Relaxed structures from a DFT study of the gas-phase oxidative addition Ir(CH2CHCH2)(CO)2 + H2 → IrH2(CH2CHCH2)(CO)2

They can include metastable forms and fragments. Learned potentials proposed many of the starting structures.

A free molecule (5 C, 5 H, 1 Ir and 2 O atoms, singlet), relaxed in ωB97X-D3(BJ):
13
pbc="F F F"
Ir -0.626 -0.17 0.299
C 0.68 -0.46 -1.437
H 0.325 -0.347 -2.464
H 1.128 -1.433 -1.197
C 1.1 0.694 -0.729
H 0.915 1.68 -1.173
C 1.389 0.615 0.656
H 1.891 -0.276 1.054
H 1.569 1.54 1.21
C -2.162 -1.011 -0.395
O -3.082 -1.524 -0.843
C -1.354 0.219 1.992
O -1.773 0.473 3.027

A free molecule (5 C, 7 H, 1 Ir and 2 O atoms, singlet), relaxed in ωB97X-D3(BJ):
15
pbc="F F F"
Ir -0.087 0.741 -0.201
C 1.546 -0.564 0.453
H 2.556 -0.358 0.091
H 1.484 -0.74 1.532
C 0.675 -1.311 -0.412
H 1.002 -1.52 -1.434
C -0.678 -1.503 -0.09
H -1.345 -1.931 -0.843
H -0.985 -1.642 0.95
C -0.626 1.007 1.668
O -0.88 1.232 2.753
C -1.555 1.589 -1.06
O -2.414 2.097 -1.612
H 0.578 0.781 -1.673
H 0.728 2.122 -0.122

An intermediate (5 C, 7 H, 1 Ir and 2 O atoms, singlet), relaxed in ωB97X-D3(BJ):
15
pbc="F F F"
Ir -0.543 -0.236 0.277
C 0.673 -0.222 -1.522
H 0.199 -0.038 -2.491
H 1.369 -1.069 -1.515
C 0.969 0.905 -0.682
H 0.708 1.931 -0.955
C 1.474 0.556 0.611
H 2.199 -0.261 0.683
H 1.613 1.351 1.35
C -2.198 -0.175 -0.676
O -3.165 -0.094 -1.282
C -1.268 0.419 1.921
O -1.671 0.865 2.895
H -0.516 -2.081 0.466
H 0.157 -1.851 0.92
